Relaxed crystal structures

Y2AgSe (Cmcm), relaxed in r2SCAN:
{"group": "Cmcm", "cell": {"a": 4.06, "b": 23.256, "c": 4.156}, "sites": [["Y", "4c", 0, 0.07, 0.25], ["Y", "4c", 0, 0.3173, 0.25], ["Ag", "4c", 0, 0.4576, 0.25], ["Se", "4c", 0, 0.1936, 0.25]]}

Y2AgSe (P63/mmc), relaxed in r2SCAN:
{"group": "P6_3/mmc", "cell": {"a": 3.92, "c": 15.277}, "sites": [["Y", "4f", "1/3", "2/3", 0.619], ["Ag", "2c", "1/3", "2/3", 0.25], ["Se", "2a", 0, 0, 0]]}

Sc2AgSe (P63/mmc), relaxed in r2SCAN:
{"group": "P6_3/mmc", "cell": {"a": 3.665, "c": 14.594}, "sites": [["Sc", "4f", "1/3", "2/3", 0.6174], ["Ag", "2c", "1/3", "2/3", 0.25], ["Se", "2a", 0, 0, 0]]}

Sc2SiSe (I41/amd), relaxed in HSEsol:
{"group": "I4_1/amd", "origin": 1, "cell": {"a": 5.406, "c": 10.869}, "sites": [["Sc", "8e", 0, 0, 0.2457], ["Si", "4a", 0, 0, 0], ["Se", "4b", 0, 0, 0.5]]}
